Relaxed structures: Pnma Ni2Si(100) on Pnma Sb2S3(101)

5 cells of Ni2Si(100) on 2 of Sb2S3(101), with [011] along [010]; the film is strained by −0.2% and −4.7% in the plane and +4.1% along its normal. The learned potential PET-MAD placed the film on the substrate, for up to three pairs of terminations. DFT then relaxed up to 6 Å on each side of the interface, with the rest of the substrate held and the rest of the film rigid, and the same atoms of each slab alone.

The interface (100 Ni, 72 S, 48 Sb and 50 Si atoms), relaxed in r2SCAN+rVV10:
270
Lattice="7.6777 0 0 0 16.0262 0 0 0 50.4" pbc="T T F"
S 2.878 14.323 6.808
S 6.717 14.323 6.808
S 0.963 11.507 8.127
S 4.802 11.507 8.127
Sb 0.959 13.998 8.385
Sb 4.797 13.998 8.385
S 0.954 8.05 8.525
S 4.793 8.05 8.525
Sb 2.872 6.458 8.878
Sb 6.711 6.458 8.878
Sb 2.887 10.725 9.819
Sb 6.726 10.725 9.819
S 0.957 4.126 9.896
S 4.796 4.126 9.896
Sb 2.879 2.115 10.379
Sb 6.718 2.115 10.379
S 2.88 12.975 10.779
S 6.719 12.975 10.779
S 0.958 0.448 11.163
S 4.797 0.448 11.163
S 2.874 6.793 11.339
S 6.713 6.793 11.339
S 0.963 10.221 11.904
S 4.802 10.221 11.904
Sb 0.95 5.087 12.158
Sb 4.789 5.087 12.158
S 2.881 3.066 12.635
S 6.72 3.066 12.635
Sb 0.956 12.537 12.737
Sb 4.795 12.537 12.737
Sb 0.96 0.814 13.674
Sb 4.799 0.814 13.674
S 2.879 15.173 13.813
S 6.718 15.173 13.813
Sb 2.879 9.296 14.133
Sb 6.718 9.296 14.133
S 2.879 11.801 14.459
S 6.718 11.801 14.459
S 2.879 6.206 14.786
S 6.718 6.206 14.786
S 0.96 9.19 15.803
S 4.799 9.19 15.803
S 0.96 3.594 16.13
S 4.799 3.594 16.13
Sb 0.96 6.1 16.456
Sb 4.799 6.1 16.456
S 0.96 0.222 16.776
S 4.799 0.222 16.776
Sb 2.879 14.581 16.915
Sb 6.718 14.581 16.915
Sb 2.879 2.832 17.839
Sb 6.718 2.832 17.839
S 0.96 12.333 17.922
S 4.799 12.333 17.922
Sb 2.879 10.304 18.391
Sb 6.718 10.304 18.391
S 2.879 5.137 18.724
S 6.718 5.137 18.724
S 0.96 8.61 19.187
S 4.799 8.61 19.187
S 2.879 14.956 19.414
S 6.718 14.956 19.414
S 0.96 2.402 19.877
S 4.799 2.402 19.877
Sb 0.96 13.263 20.21
Sb 4.799 13.263 20.21
S 2.879 11.233 20.679
S 6.718 11.233 20.679
Sb 0.96 4.708 20.762
Sb 4.799 4.708 20.762
Sb 0.96 8.985 21.686
Sb 4.799 8.985 21.686
S 2.879 7.317 21.825
S 6.718 7.317 21.825
Sb 2.879 1.44 22.145
Sb 6.718 1.44 22.145
S 2.879 3.946 22.471
S 6.718 3.946 22.471
S 2.879 14.377 22.798
S 6.718 14.377 22.798
S 0.96 1.334 23.815
S 4.799 1.334 23.815
S 0.96 11.765 24.142
S 4.799 11.765 24.142
Sb 0.96 14.271 24.467
Sb 4.799 14.271 24.467
S 0.96 8.393 24.788
S 4.799 8.393 24.788
Sb 2.879 6.726 24.927
Sb 6.718 6.726 24.927
Sb 2.849 10.934 25.808
S 0.867 4.459 25.93
Sb 6.688 10.925 25.865
S 4.674 4.43 25.988
Sb 6.555 2.337 26.532
Sb 2.782 2.443 26.495
S 2.923 13.312 26.649
S 6.727 13.316 26.696
S 4.662 0.744 27.325
S 0.781 0.738 27.387
S 2.785 7.131 27.447
S 6.62 7.119 27.446
S 0.992 10.638 27.765
S 4.839 10.593 27.783
Sb 0.867 5.488 28.16
Sb 4.694 5.402 28.268
Sb 0.85 12.949 28.581
Sb 4.643 12.895 28.573
S 2.769 3.347 28.803
S 6.537 3.315 28.822
Sb 0.745 1.149 29.915
Sb 4.589 1.365 29.945
S 2.677 15.519 29.944
S 6.443 15.53 30.186
S 2.922 11.926 30.294
S 6.803 12.171 30.359
Sb 3.408 9.394 30.596
Sb 7.488 9.758 30.692
S 1.764 6.834 30.822
S 5.889 6.875 30.826
Ni 0.021 6.039 31.845
Ni 5.603 8.806 31.971
Ni 2.34 15.153 32.048
Ni 0.835 2.365 32.111
Ni 4.074 12.124 32.085
Ni 4.457 2.238 32.323
Ni 2.683 5.577 32.311
Ni 1.509 8.534 32.334
Ni 6.121 15.216 32.331
Ni 7.564 11.857 32.391
Ni 5.135 6.484 32.818
Si 4.533 4.383 32.926
Si 2.55 1.206 32.981
Ni 6.54 3.569 33.022
Si 4.113 14.183 33.01
Si 6.379 1.369 33.057
Ni 3.602 9.786 33.053
Si 0.215 14.055 33.128
Si 0.889 4.425 33.182
Si 5.585 10.845 33.18
Ni 2.112 12.996 33.241
Ni 0.538 0.215 33.314
Si 7.094 7.619 33.323
Si 1.713 10.817 33.327
Si 3.326 7.596 33.489
Ni 2.741 3.369 33.716
Ni 5.89 13.052 33.74
Ni 4.432 0.25 33.768
Ni 7.439 9.762 33.764
Ni 1.315 6.629 33.986
Ni 0.561 2.322 34.504
Ni 6.771 5.513 34.455
Ni 5.237 8.578 34.488
Ni 3.776 11.823 34.517
Ni 2.27 15.102 34.485
Ni 5.054 2.587 34.843
Ni 3.616 5.698 34.797
Ni 2 9.01 34.885
Ni 0.423 12.18 34.851
Ni 6.568 15.357 34.862
Ni 2.807 1.413 35.34
Ni 4.373 14.242 35.397
Ni 1.303 4.617 35.465
Ni 5.932 11.021 35.453
Ni 7.45 7.839 35.556
Si 0.832 0.365 35.72
Si 6.959 3.6 35.749
Si 2.389 13.188 35.713
Si 5.469 6.746 35.803
Si 3.944 9.971 35.772
Si 3.197 3.561 35.95
Si 4.711 0.401 35.985
Si 0.138 10.018 36.022
Si 6.262 13.216 35.98
Si 1.644 6.774 36.156
Ni 6.669 1.427 36.408
Ni 5.13 4.602 36.426
Ni 3.609 7.807 36.39
Ni 2.088 11.052 36.409
Ni 0.546 14.242 36.406
Ni 2.778 15.422 36.948
Ni 1.247 2.576 36.955
Ni 7.355 5.759 36.98
Ni 5.826 9.001 36.979
Ni 4.327 12.219 36.96
Ni 4.412 2.227 37.387
Ni 2.916 5.397 37.393
Ni 1.371 8.671 37.418
Ni 7.494 11.862 37.395
Ni 5.957 15.059 37.38
Ni 0.525 0.194 38.041
Ni 6.667 3.4 38.041
Ni 5.131 6.605 38.041
Ni 3.596 9.81 38.041
Ni 2.06 13.015 38.041
Si 2.501 1.234 38.326
Si 0.965 4.439 38.326
Si 7.107 7.645 38.326
Si 5.572 10.85 38.326
Si 4.036 14.055 38.326
Si 6.338 1.235 38.645
Si 4.803 4.44 38.645
Si 3.267 7.645 38.645
Si 1.732 10.85 38.645
Si 0.196 14.056 38.645
Ni 4.357 0.195 38.949
Ni 2.821 3.401 38.949
Ni 1.286 6.606 38.949
Ni 7.428 9.811 38.949
Ni 5.893 13.016 38.949
Ni 0.642 2.252 39.487
Ni 6.785 5.457 39.487
Ni 5.249 8.663 39.487
Ni 3.713 11.868 39.487
Ni 2.178 15.073 39.487
Ni 4.973 2.534 39.92
Ni 3.438 5.739 39.92
Ni 1.902 8.944 39.92
Ni 0.367 12.15 39.92
Ni 6.509 15.355 39.92
Ni 2.816 1.409 40.598
Ni 1.28 4.615 40.598
Ni 7.422 7.82 40.598
Ni 5.887 11.025 40.598
Ni 4.351 14.23 40.598
Si 0.829 0.348 40.78
Si 6.972 3.554 40.78
Si 5.436 6.759 40.78
Si 3.9 9.964 40.78
Si 2.365 13.169 40.78
Si 4.648 0.347 41.272
Ni 6.657 1.401 41.326
Si 3.112 3.553 41.272
Ni 5.121 4.607 41.326
Si 1.577 6.758 41.272
Ni 3.586 7.812 41.326
Si 0.041 9.963 41.272
Ni 2.05 11.017 41.326
Si 6.183 13.168 41.272
Ni 0.514 14.222 41.326
Ni 1.112 2.523 42.03
Ni 7.254 5.729 42.03
Ni 5.719 8.934 42.03
Ni 4.183 12.139 42.03
Ni 2.647 15.344 42.03
Ni 4.644 2.34 42.454
Ni 3.108 5.545 42.454
Ni 1.573 8.75 42.454
Ni 0.037 11.955 42.454
Ni 6.179 15.161 42.454
Ni 0.588 0.23 43.061
Ni 6.73 3.435 43.061
Ni 5.195 6.64 43.061
Ni 3.659 9.845 43.061
Ni 2.124 13.051 43.061
Si 2.565 1.286 43.256
Si 1.03 4.491 43.256
Si 7.172 7.696 43.256
Si 5.636 10.901 43.256
Si 4.101 14.107 43.256
Ni 4.42 0.226 43.676
Si 6.401 1.28 43.652
Ni 2.884 3.431 43.676
Si 4.866 4.485 43.652
Ni 1.349 6.636 43.676
Si 3.33 7.69 43.652
Ni 7.491 9.841 43.676
Si 1.795 10.895 43.652
Ni 5.956 13.047 43.676
Si 0.259 14.1 43.652

The strained slab of Pnma Ni2Si(100) alone (100 Ni and 50 Si atoms), relaxed in r2SCAN+rVV10:
150
Lattice="7.6777 0 0 0 16.0262 0 0 0 25.6" pbc="T T F"
Ni 0.844 2.396 6.997
Ni 6.987 5.601 6.997
Ni 5.448 8.807 6.999
Ni 3.917 12.013 6.995
Ni 2.378 15.216 6.998
Ni 4.5 2.319 7.246
Ni 2.965 5.526 7.248
Ni 1.432 8.726 7.245
Ni 7.569 11.938 7.245
Ni 6.037 15.138 7.247
Si 6.371 1.285 7.73
Si 4.837 4.492 7.729
Si 1.767 10.902 7.699
Si 0.231 14.108 7.741
Si 2.548 1.276 7.844
Si 1.012 4.48 7.845
Si 3.3 7.696 7.754
Si 7.155 7.688 7.841
Si 5.618 10.891 7.846
Si 4.082 14.096 7.846
Ni 0.526 0.225 8.142
Ni 6.668 3.427 8.141
Ni 5.136 6.632 8.142
Ni 3.594 9.843 8.141
Ni 2.062 13.039 8.14
Ni 4.39 0.227 8.564
Ni 2.855 3.433 8.564
Ni 1.316 6.636 8.566
Ni 7.465 9.845 8.56
Ni 5.925 13.048 8.566
Ni 0.704 2.296 9.42
Ni 6.846 5.498 9.42
Ni 5.308 8.706 9.419
Ni 3.778 11.913 9.42
Ni 2.238 15.113 9.42
Ni 5.066 2.56 9.769
Ni 3.53 5.768 9.77
Ni 1.996 8.966 9.769
Ni 0.457 12.178 9.769
Ni 6.602 15.38 9.77
Ni 2.859 1.43 10.213
Ni 1.324 4.635 10.215
Ni 7.465 7.841 10.212
Ni 5.931 11.045 10.214
Ni 4.395 14.252 10.216
Si 0.858 0.38 10.604
Si 7 3.584 10.604
Si 5.466 6.79 10.604
Si 3.929 9.997 10.604
Si 2.393 13.199 10.603
Si 4.753 0.4 10.805
Si 3.217 3.604 10.805
Si 1.681 6.81 10.807
Si 0.148 10.015 10.801
Si 6.288 13.22 10.807
Ni 6.7 1.436 11.301
Ni 5.164 4.641 11.301
Ni 3.629 7.847 11.302
Ni 2.092 11.051 11.3
Ni 0.558 14.257 11.301
Ni 1.288 2.617 11.839
Ni 7.43 5.823 11.839
Ni 5.896 9.028 11.838
Ni 4.359 12.233 11.839
Ni 2.823 15.438 11.839
Ni 4.416 2.231 12.262
Ni 2.881 5.436 12.262
Ni 1.344 8.642 12.261
Ni 7.488 11.845 12.262
Ni 5.952 15.052 12.262
Ni 0.528 0.202 12.915
Ni 6.67 3.407 12.915
Ni 5.135 6.612 12.915
Ni 3.599 9.818 12.915
Ni 2.063 13.023 12.915
Si 2.504 1.242 13.2
Si 0.968 4.447 13.2
Si 7.11 7.652 13.2
Si 5.575 10.857 13.2
Si 4.039 14.063 13.2
Si 6.342 1.242 13.519
Si 4.806 4.447 13.519
Si 3.271 7.653 13.519
Si 1.735 10.858 13.519
Si 0.2 14.063 13.519
Ni 4.36 0.203 13.823
Ni 2.825 3.408 13.823
Ni 1.289 6.613 13.823
Ni 7.431 9.819 13.823
Ni 5.896 13.024 13.823
Ni 0.646 2.26 14.361
Ni 6.788 5.465 14.361
Ni 5.252 8.67 14.361
Ni 3.717 11.875 14.361
Ni 2.181 15.081 14.361
Ni 4.977 2.542 14.794
Ni 3.441 5.747 14.794
Ni 1.905 8.952 14.794
Ni 0.37 12.157 14.794
Ni 6.512 15.362 14.794
Ni 2.819 1.417 15.472
Ni 1.283 4.622 15.472
Ni 7.425 7.827 15.472
Ni 5.89 11.032 15.472
Ni 4.354 14.238 15.472
Si 0.833 0.356 15.654
Si 6.975 3.561 15.654
Si 5.439 6.766 15.654
Si 3.904 9.972 15.654
Si 2.368 13.177 15.654
Si 4.651 0.355 16.146
Si 3.115 3.56 16.146
Si 1.58 6.765 16.146
Si 0.044 9.97 16.146
Si 6.187 13.176 16.146
Ni 6.66 1.409 16.2
Ni 5.124 4.614 16.2
Ni 3.589 7.819 16.2
Ni 2.053 11.024 16.2
Ni 0.518 14.23 16.2
Ni 1.115 2.531 16.904
Ni 7.257 5.736 16.904
Ni 5.722 8.941 16.904
Ni 4.186 12.147 16.904
Ni 2.651 15.352 16.904
Ni 4.647 2.347 17.328
Ni 3.111 5.552 17.328
Ni 1.576 8.758 17.328
Ni 0.04 11.963 17.328
Ni 6.183 15.168 17.328
Ni 0.591 0.237 17.935
Ni 6.734 3.442 17.935
Ni 5.198 6.648 17.935
Ni 3.663 9.853 17.935
Ni 2.127 13.058 17.935
Si 2.569 1.293 18.13
Si 1.033 4.498 18.13
Si 7.175 7.704 18.13
Si 5.64 10.909 18.13
Si 4.104 14.114 18.13
Ni 4.423 0.233 18.55
Si 6.405 1.287 18.526
Ni 2.888 3.438 18.55
Si 4.869 4.492 18.526
Ni 1.352 6.644 18.55
Si 3.334 7.697 18.526
Ni 7.494 9.849 18.55
Si 1.798 10.903 18.526
Ni 5.959 13.054 18.55
Si 0.263 14.108 18.526

The interface (100 Ni, 72 S, 48 Sb and 50 Si atoms), relaxed in r2SCAN+rVV10:
270
Lattice="7.6777 0 0 0 16.0262 0 0 0 50.4" pbc="T T F"
S 2.878 14.323 6.579
S 6.717 14.323 6.579
S 0.963 11.507 7.899
S 4.802 11.507 7.899
Sb 0.959 13.998 8.157
Sb 4.797 13.998 8.157
S 0.954 8.05 8.297
S 4.793 8.05 8.297
Sb 2.872 6.458 8.65
Sb 6.711 6.458 8.65
Sb 2.887 10.725 9.591
Sb 6.726 10.725 9.591
S 0.957 4.126 9.667
S 4.796 4.126 9.667
Sb 2.879 2.115 10.15
Sb 6.718 2.115 10.15
S 2.88 12.975 10.55
S 6.719 12.975 10.55
S 0.958 0.448 10.935
S 4.797 0.448 10.935
S 2.874 6.793 11.11
S 6.713 6.793 11.11
S 0.963 10.221 11.676
S 4.802 10.221 11.676
Sb 0.95 5.087 11.93
Sb 4.789 5.087 11.93
S 2.881 3.066 12.407
S 6.72 3.066 12.407
Sb 0.956 12.537 12.509
Sb 4.795 12.537 12.509
Sb 0.96 0.814 13.446
Sb 4.799 0.814 13.446
S 2.879 15.173 13.585
S 6.718 15.173 13.585
Sb 2.879 9.296 13.905
Sb 6.718 9.296 13.905
S 2.879 11.801 14.231
S 6.718 11.801 14.231
S 2.879 6.206 14.558
S 6.718 6.206 14.558
S 0.96 9.19 15.575
S 4.799 9.19 15.575
S 0.96 3.594 15.902
S 4.799 3.594 15.902
Sb 0.96 6.1 16.227
Sb 4.799 6.1 16.227
S 0.96 0.222 16.548
S 4.799 0.222 16.548
Sb 2.879 14.581 16.687
Sb 6.718 14.581 16.687
Sb 2.879 2.832 17.611
Sb 6.718 2.832 17.611
S 0.96 12.333 17.694
S 4.799 12.333 17.694
Sb 2.879 10.304 18.163
Sb 6.718 10.304 18.163
S 2.879 5.137 18.495
S 6.718 5.137 18.495
S 0.96 8.61 18.958
S 4.799 8.61 18.958
S 2.879 14.956 19.186
S 6.718 14.956 19.186
S 0.96 2.402 19.649
S 4.799 2.402 19.649
Sb 0.96 13.263 19.981
Sb 4.799 13.263 19.981
Sb 0.96 4.708 20.533
Sb 4.799 4.708 20.533
S 2.879 11.233 20.451
S 6.718 11.233 20.451
Sb 0.96 8.985 21.457
Sb 4.799 8.985 21.457
S 2.879 7.317 21.596
S 6.718 7.317 21.596
Sb 2.879 1.44 21.917
Sb 6.718 1.44 21.917
S 2.879 3.946 22.242
S 6.718 3.946 22.242
S 2.879 14.377 22.569
S 6.718 14.377 22.569
S 0.96 1.334 23.586
S 4.799 1.334 23.586
S 0.96 11.765 23.913
S 4.799 11.765 23.913
Sb 0.96 14.271 24.239
Sb 4.799 14.271 24.239
S 0.96 8.393 24.559
S 4.799 8.393 24.559
Sb 2.879 6.726 24.698
Sb 6.718 6.726 24.698
Sb 2.901 10.97 25.593
Sb 6.723 10.96 25.572
S 0.921 4.623 25.669
S 4.795 4.594 25.753
Sb 2.867 2.253 26.369
S 2.914 13.322 26.407
Sb 6.684 2.249 26.47
S 6.702 13.317 26.588
S 4.749 0.746 27.214
S 2.874 7.228 27.177
S 6.686 7.288 27.177
S 0.964 0.763 27.28
S 0.926 10.578 27.55
S 4.755 10.636 27.685
Sb 0.908 5.488 27.923
Sb 4.838 5.621 27.945
Sb 4.826 13.021 28.265
S 2.828 3.624 28.491
S 6.676 3.544 28.624
Sb 1.045 12.722 28.795
Sb 2.711 9.189 29.339
Sb 1.069 2.186 29.985
Sb 6.668 9.354 30.144
S 6.686 12.178 30.124
Sb 3.818 1.27 30.429
S 1.146 7.56 30.644
S 4.546 7.801 30.629
S 2.48 11.448 30.568
S 7.029 0.215 30.713
S 2.66 15.054 30.68
Ni 2.28 2.869 32.13
Ni 0.959 15.663 32.089
Ni 4.008 6.354 32.192
Ni 5.273 9.293 32.186
Ni 6.917 12.606 32.216
Ni 7.65 8.326 32.396
Ni 1.498 11.408 32.558
Si 4.146 4.094 32.678
Ni 3.058 14.618 32.746
Si 6.467 0.764 32.767
Ni 4.516 1.878 32.764
Si 0.402 3.968 32.815
Si 1.934 7.198 32.827
Ni 6.113 5.04 32.898
Si 4.989 13.556 32.916
Si 3.41 10.392 33.007
Si 7.213 10.435 32.991
Si 1.131 13.554 33.099
Si 5.839 7.229 33.23
Si 2.679 0.804 33.285
Ni 0.658 1.771 33.541
Ni 2.269 5.048 33.469
Ni 5.281 11.395 33.616
Ni 6.862 14.682 33.574
Ni 3.751 8.255 33.69
Ni 6.245 2.926 34.078
Ni 0.141 6.268 34.092
Ni 1.522 9.389 34.114
Ni 4.709 15.804 34.148
Ni 3.113 12.57 34.171
Ni 2.97 2.745 34.605
Ni 4.452 5.846 34.631
Ni 6.065 9.078 34.615
Ni 7.557 12.232 34.58
Ni 1.419 15.428 34.612
Ni 0.732 3.816 35.132
Ni 6.869 0.611 35.17
Ni 2.258 7.018 35.19
Ni 5.348 13.412 35.205
Ni 3.798 10.2 35.281
Si 4.897 1.689 35.422
Si 6.434 4.85 35.365
Si 3.369 14.47 35.437
Si 0.303 8.065 35.504
Si 1.816 11.245 35.456
Si 1.085 1.651 35.742
Si 2.62 4.846 35.717
Si 5.68 11.253 35.824
Si 7.218 14.47 35.787
Si 4.148 8.025 35.859
Ni 3.053 0.616 36.069
Ni 4.602 3.814 36.116
Ni 6.128 6.986 36.076
Ni 7.646 10.224 36.115
Ni 1.505 13.408 36.092
Ni 6.814 2.651 36.659
Ni 0.658 5.836 36.66
Ni 2.162 9.062 36.683
Ni 3.712 12.277 36.688
Ni 5.256 15.474 36.667
Ni 2.351 2.988 37.11
Ni 3.885 6.157 37.134
Ni 5.445 9.377 37.143
Ni 6.976 12.603 37.122
Ni 0.832 15.815 37.109
Ni 4.577 1.818 37.734
Ni 6.113 5.023 37.734
Ni 7.648 8.228 37.734
Ni 1.506 11.434 37.734
Ni 3.042 14.639 37.734
Si 6.553 0.778 38.019
Si 0.411 3.983 38.019
Si 1.946 7.188 38.019
Si 3.482 10.394 38.019
Si 5.017 13.599 38.019
Si 2.713 0.777 38.338
Si 4.249 3.983 38.338
Si 5.784 7.188 38.338
Si 7.32 10.393 38.338
Si 1.177 13.598 38.338
Ni 0.738 1.819 38.623
Ni 2.273 5.025 38.623
Ni 3.809 8.23 38.623
Ni 5.345 11.435 38.623
Ni 6.88 14.64 38.623
Ni 6.217 2.965 39.198
Ni 0.075 6.17 39.198
Ni 1.611 9.376 39.198
Ni 3.146 12.581 39.198
Ni 4.682 15.786 39.198
Ni 2.907 2.67 39.652
Ni 4.443 5.875 39.652
Ni 5.979 9.08 39.652
Ni 7.514 12.286 39.652
Ni 1.372 15.491 39.652
Ni 6.87 0.613 40.248
Ni 0.727 3.818 40.248
Ni 2.263 7.023 40.248
Ni 3.799 10.229 40.248
Ni 5.334 13.434 40.248
Si 4.89 1.652 40.511
Si 6.426 4.857 40.511
Si 0.284 8.063 40.511
Si 1.819 11.268 40.511
Si 3.355 14.473 40.511
Si 1.019 1.68 40.943
Si 2.555 4.885 40.943
Si 4.09 8.091 40.943
Si 5.626 11.296 40.943
Si 7.161 14.501 40.943
Ni 3.006 0.615 41.115
Ni 4.542 3.82 41.115
Ni 6.077 7.025 41.115
Ni 7.613 10.23 41.115
Ni 1.471 13.436 41.115
Ni 6.743 2.689 41.717
Ni 0.601 5.894 41.717
Ni 2.136 9.099 41.717
Ni 3.672 12.304 41.717
Ni 5.208 15.51 41.717
Ni 2.387 2.983 42.203
Ni 3.923 6.188 42.203
Ni 5.458 9.394 42.203
Ni 6.994 12.599 42.203
Ni 0.852 15.804 42.203
Ni 4.516 1.837 42.73
Ni 6.051 5.043 42.73
Ni 7.587 8.248 42.73
Ni 1.444 11.453 42.73
Ni 2.98 14.658 42.73
Si 2.649 0.795 43.436
Si 6.443 0.844 43.407
Si 0.301 4.049 43.407
Si 4.184 4 43.436
Si 5.72 7.205 43.436
Si 1.837 7.254 43.407
Si 7.256 10.41 43.436
Si 3.372 10.459 43.407
Si 1.113 13.616 43.436
Si 4.908 13.665 43.407
Ni 0.693 1.866 43.499
Ni 2.229 5.071 43.499
Ni 3.765 8.276 43.499
Ni 5.3 11.482 43.499
Ni 6.835 14.687 43.499
Ni 6.124 3.001 44.109
Ni 7.659 6.206 44.109
Ni 1.517 9.411 44.109
Ni 3.053 12.616 44.109
Ni 4.588 15.822 44.109

The strained slab of Pnma Ni2Si(100) alone (100 Ni and 50 Si atoms), relaxed in r2SCAN+rVV10:
150
Lattice="7.6777 0 0 0 16.0262 0 0 0 25.6" pbc="T T F"
Ni 2.225 3.08 6.805
Ni 3.761 6.286 6.805
Ni 5.297 9.492 6.806
Ni 6.831 12.695 6.805
Ni 0.69 15.903 6.805
Si 2.547 0.928 7.407
Si 4.081 4.134 7.404
Si 5.616 7.34 7.404
Si 7.154 10.544 7.409
Si 1.009 13.751 7.402
Si 6.442 0.862 7.468
Ni 4.475 1.951 7.498
Si 0.3 4.066 7.468
Ni 6.01 5.156 7.498
Si 1.835 7.271 7.468
Ni 7.545 8.36 7.498
Si 3.371 10.477 7.468
Ni 1.404 11.568 7.497
Si 4.906 13.681 7.468
Ni 2.938 14.77 7.498
Ni 0.622 1.921 8.168
Ni 2.157 5.126 8.167
Ni 3.692 8.332 8.167
Ni 5.229 11.537 8.168
Ni 6.763 14.742 8.166
Ni 6.178 3.07 8.755
Ni 0.036 6.275 8.755
Ni 1.57 9.481 8.754
Ni 3.107 12.685 8.755
Ni 4.642 15.891 8.754
Ni 2.876 2.771 9.248
Ni 4.411 5.976 9.248
Ni 5.947 9.181 9.248
Ni 7.482 12.386 9.248
Ni 1.34 15.592 9.248
Ni 6.801 0.703 9.799
Ni 0.659 3.908 9.799
Ni 2.194 7.114 9.799
Ni 3.729 10.319 9.799
Ni 5.265 13.524 9.799
Si 4.815 1.762 10.018
Si 6.35 4.967 10.018
Si 0.208 8.172 10.018
Si 1.744 11.378 10.018
Si 3.279 14.583 10.018
Si 1.029 1.729 10.363
Si 2.565 4.935 10.363
Si 4.1 8.14 10.363
Si 5.635 11.345 10.364
Si 7.171 14.55 10.362
Ni 2.993 0.693 10.728
Ni 4.528 3.898 10.728
Ni 6.064 7.103 10.728
Ni 7.599 10.309 10.728
Ni 1.457 13.514 10.728
Ni 6.735 2.738 11.3
Ni 0.593 5.944 11.3
Ni 2.129 9.149 11.3
Ni 3.664 12.354 11.3
Ni 5.2 15.559 11.3
Ni 2.283 3.081 11.752
Ni 3.819 6.286 11.752
Ni 5.354 9.491 11.752
Ni 6.89 12.697 11.752
Ni 0.748 15.902 11.752
Ni 4.509 1.914 12.355
Ni 6.044 5.119 12.355
Ni 7.58 8.324 12.355
Ni 1.438 11.53 12.355
Ni 2.973 14.735 12.355
Si 6.485 0.874 12.639
Si 0.343 4.079 12.639
Si 1.878 7.284 12.639
Si 3.414 10.49 12.639
Si 4.949 13.695 12.639
Si 2.645 0.874 12.959
Si 4.18 4.079 12.959
Si 5.716 7.284 12.959
Si 7.252 10.489 12.959
Si 1.109 13.694 12.959
Ni 0.67 1.915 13.243
Ni 2.205 5.121 13.243
Ni 3.741 8.326 13.243
Ni 5.276 11.531 13.243
Ni 6.812 14.736 13.243
Ni 6.149 3.061 13.818
Ni 0.007 6.266 13.818
Ni 1.543 9.472 13.818
Ni 3.078 12.677 13.818
Ni 4.614 15.882 13.818
Ni 2.839 2.766 14.272
Ni 4.375 5.971 14.272
Ni 5.91 9.176 14.272
Ni 7.446 12.382 14.272
Ni 1.304 15.587 14.272
Ni 6.801 0.709 14.868
Ni 0.659 3.914 14.868
Ni 2.195 7.119 14.868
Ni 3.73 10.325 14.868
Ni 5.266 13.53 14.868
Si 4.822 1.748 15.131
Si 6.358 4.954 15.131
Si 0.216 8.159 15.131
Si 1.751 11.364 15.131
Si 3.287 14.569 15.131
Si 0.951 1.776 15.563
Si 2.486 4.981 15.563
Si 4.022 8.187 15.563
Si 5.558 11.392 15.563
Si 7.093 14.597 15.563
Ni 2.938 0.711 15.735
Ni 4.474 3.916 15.735
Ni 6.009 7.121 15.735
Ni 7.545 10.326 15.735
Ni 1.403 13.532 15.735
Ni 6.675 2.785 16.337
Ni 0.533 5.99 16.337
Ni 2.068 9.195 16.337
Ni 3.604 12.4 16.337
Ni 5.139 15.606 16.337
Ni 2.319 3.079 16.824
Ni 3.854 6.284 16.824
Ni 5.39 9.49 16.824
Ni 6.926 12.695 16.824
Ni 0.783 15.9 16.824
Ni 4.447 1.933 17.351
Ni 5.983 5.139 17.351
Ni 7.518 8.344 17.351
Ni 1.376 11.549 17.351
Ni 2.912 14.754 17.351
Si 6.375 0.94 18.027
Si 0.233 4.145 18.027
Si 1.768 7.35 18.027
Si 3.304 10.555 18.027
Si 4.84 13.761 18.027
Si 2.581 0.891 18.056
Ni 0.625 1.962 18.119
Si 4.116 4.096 18.056
Ni 2.161 5.167 18.119
Si 5.652 7.301 18.056
Ni 3.696 8.372 18.119
Si 7.187 10.506 18.056
Ni 5.232 11.578 18.119
Si 1.045 13.712 18.056
Ni 6.767 14.783 18.119
Ni 6.056 3.097 18.729
Ni 7.591 6.302 18.729
Ni 1.449 9.507 18.729
Ni 2.985 12.712 18.729
Ni 4.52 15.918 18.729
